Relaxed crystal structures

K3CuO2 (P42/mnm), relaxed in r2SCAN:
{"group": "P4_2/mnm", "cell": {"a": 6.06, "c": 6.84}, "sites": [["Cu", "2a", 0, 0, 0], ["K", "2b", 0, 0, 0.5], ["K", "4d", 0, 0.5, 0.25], ["O", "4f", 0.2078, 0.2078, 0]]}

Cs4Cu2O3 (Imm2), relaxed in PBEsol:
{"group": "Imm2", "cell": {"a": 5.902, "b": 10.802, "c": 7.669}, "sites": [["O", "2a", 0, 0, 0], ["Cu", "4d", 0, 0.1535, 0.0912], ["O", "4d", 0, 0.3146, 0.1319], ["Cs", "2b", 0, 0.5, 0.3905], ["Cs", "2b", 0, 0.5, -0.1165], ["Cs", "4d", 0, 0.1801, 0.6633]]}

Cs4Cu2O3 (Cc), relaxed in r2SCAN:
{"group": "Cc", "cell": {"a": 6.637, "b": 11.422, "c": 13.645, "beta": 102.27}, "sites": [["Cs", "4a", 0, 0.0725, 0], ["Cs", "4a", 0.0325, 0.4071, 0.0654], ["Cs", "4a", 0.0724, 0.2232, 0.7358], ["Cs", "4a", 0.0983, 0.1107, 0.3024], ["Cu", "4a", 0.0583, 0.4354, 0.3315], ["Cu", "4a", 0.4767, 0.2081, 0.971], ["O", "4a", 0.1007, 0.1659, 0.5304], ["O", "4a", 0.2698, 0.4492, 0.2726], ["O", "4a", 0.3526, 0.0816, 0.9009]]}
